Relaxed structures: Im-3m Fe(110) on F-43m CdTe(110)

11 cells of Fe(110) on 2 of CdTe(110), with [1-13] along [1-10]; the film is strained by −2.5% and −2.5% in the plane and +2.8% along its normal. The learned potential PET-MAD placed the film on the substrate, for up to three pairs of terminations. DFT then relaxed up to 6 Å on each side of the interface, with the rest of the substrate held and the rest of the film rigid, and the same atoms of each slab alone.

The interface (Cd20Fe66Te20), relaxed in r2SCAN+rVV10:
106
Lattice="4.6152 0 0 0 13.0538 0 0 0 48" pbc="T T F"
Te 4.613 5.041 7.106
Te 4.613 11.568 7.106
Cd 2.304 3.733 7.912
Cd 2.304 10.26 7.912
Cd 4.614 6.459 9.526
Cd 4.614 12.986 9.526
Te 2.305 1.579 9.654
Te 2.305 8.106 9.654
Cd 2.308 3.264 11.916
Te 0 4.895 11.916
Cd 2.308 9.79 11.916
Te 0 11.422 11.916
Cd 0 0 14.224
Te 2.308 1.632 14.224
Cd 0 6.527 14.224
Te 2.308 8.159 14.224
Cd 2.308 3.264 16.531
Te 0 4.895 16.531
Cd 2.308 9.79 16.531
Te 0 11.422 16.531
Cd 0 0 18.839
Te 2.308 1.632 18.839
Cd 0 6.527 18.839
Te 2.308 8.159 18.839
Cd 2.308 3.264 21.146
Te 0 4.895 21.146
Cd 2.308 9.79 21.146
Te 0 11.422 21.146
Cd 0 0 23.454
Te 2.308 1.632 23.454
Cd 0 6.527 23.454
Te 2.308 8.159 23.454
Cd 2.354 9.83 25.68
Te 0.044 11.409 25.679
Cd 2.305 3.202 25.834
Te 4.612 4.881 25.769
Te 2.72 1.459 28.109
Cd 0.484 12.48 28.196
Cd 3.829 5.732 28.312
Te 2.167 8.969 28.392
Fe 1.676 0.311 30.442
Fe 4.217 1.538 30.392
Fe 2.111 2.717 30.39
Fe 2.982 7.4 30.427
Fe 1.27 10.972 30.414
Fe 0.011 3.904 30.499
Fe 0.8 8.558 30.505
Fe 3.415 9.848 30.468
Fe 3.785 12.196 30.512
Fe 2.528 5.051 30.562
Fe 0.481 6.223 30.573
Fe 2.951 0.916 32.498
Fe 0.848 2.102 32.495
Fe 3.359 3.276 32.519
Fe 4.212 8.03 32.541
Fe 2.116 9.221 32.52
Fe 0.011 10.409 32.518
Fe 2.517 11.594 32.515
Fe 0.435 12.788 32.514
Fe 1.266 4.463 32.555
Fe 3.798 5.655 32.573
Fe 1.714 6.852 32.56
Fe 1.69 0.325 34.566
Fe 4.207 1.509 34.567
Fe 2.105 2.691 34.576
Fe 0.008 3.881 34.584
Fe 2.53 5.065 34.594
Fe 0.44 6.259 34.598
Fe 2.955 7.446 34.591
Fe 0.854 8.636 34.58
Fe 3.37 9.823 34.575
Fe 1.273 11.007 34.574
Fe 3.787 12.194 34.57
Fe 2.949 0.92 36.636
Fe 0.852 2.107 36.636
Fe 3.369 3.293 36.636
Fe 1.271 4.48 36.636
Fe 3.788 5.667 36.636
Fe 1.691 6.854 36.636
Fe 4.208 8.04 36.636
Fe 2.11 9.227 36.636
Fe 0.012 10.414 36.636
Fe 2.53 11.601 36.636
Fe 0.432 12.787 36.636
Fe 1.691 0.327 38.711
Fe 4.208 1.514 38.711
Fe 2.11 2.7 38.711
Fe 0.012 3.887 38.711
Fe 2.53 5.074 38.711
Fe 0.432 6.26 38.711
Fe 2.949 7.447 38.711
Fe 0.852 8.634 38.711
Fe 3.369 9.82 38.711
Fe 1.271 11.007 38.711
Fe 3.788 12.194 38.711
Fe 2.949 0.92 40.786
Fe 0.852 2.107 40.786
Fe 3.369 3.293 40.786
Fe 1.271 4.48 40.786
Fe 3.788 5.667 40.786
Fe 1.691 6.854 40.786
Fe 4.208 8.04 40.786
Fe 2.11 9.227 40.786
Fe 0.012 10.414 40.786
Fe 2.53 11.601 40.786
Fe 0.432 12.787 40.786

The strained slab of Im-3m Fe(110) alone (Fe66), relaxed in r2SCAN+rVV10:
66
Lattice="4.6152 0 0 0 13.0538 0 0 0 24" pbc="T T F"
Fe 1.679 0.388 6.863
Fe 4.196 1.575 6.863
Fe 2.098 2.762 6.863
Fe 0.001 3.948 6.863
Fe 2.518 5.135 6.863
Fe 0.42 6.322 6.863
Fe 2.937 7.509 6.863
Fe 0.84 8.695 6.863
Fe 3.357 9.882 6.863
Fe 1.259 11.069 6.863
Fe 3.777 12.255 6.863
Fe 2.938 0.982 8.907
Fe 0.84 2.168 8.907
Fe 3.357 3.355 8.907
Fe 1.259 4.542 8.907
Fe 3.777 5.728 8.907
Fe 1.679 6.915 8.907
Fe 4.196 8.102 8.907
Fe 2.099 9.289 8.907
Fe 0.001 10.475 8.907
Fe 2.518 11.662 8.907
Fe 0.42 12.849 8.907
Fe 1.679 0.388 10.967
Fe 4.196 1.575 10.967
Fe 2.098 2.762 10.967
Fe 0.001 3.948 10.967
Fe 2.518 5.135 10.967
Fe 0.42 6.322 10.967
Fe 2.937 7.509 10.967
Fe 0.84 8.695 10.967
Fe 3.357 9.882 10.967
Fe 1.259 11.069 10.967
Fe 3.777 12.255 10.967
Fe 2.937 0.982 13.037
Fe 0.84 2.168 13.037
Fe 3.357 3.355 13.037
Fe 1.259 4.542 13.037
Fe 3.777 5.728 13.037
Fe 1.679 6.915 13.037
Fe 4.196 8.102 13.037
Fe 2.098 9.289 13.037
Fe 0.001 10.475 13.037
Fe 2.518 11.662 13.037
Fe 0.42 12.849 13.037
Fe 1.679 0.388 15.112
Fe 4.196 1.575 15.112
Fe 2.098 2.762 15.112
Fe 0.001 3.948 15.112
Fe 2.518 5.135 15.112
Fe 0.42 6.322 15.112
Fe 2.937 7.509 15.112
Fe 0.84 8.695 15.112
Fe 3.357 9.882 15.112
Fe 1.259 11.069 15.112
Fe 3.777 12.255 15.112
Fe 2.937 0.982 17.187
Fe 0.84 2.168 17.187
Fe 3.357 3.355 17.187
Fe 1.259 4.542 17.187
Fe 3.777 5.728 17.187
Fe 1.679 6.915 17.187
Fe 4.196 8.102 17.187
Fe 2.098 9.289 17.187
Fe 0.001 10.475 17.187
Fe 2.518 11.662 17.187
Fe 0.42 12.849 17.187
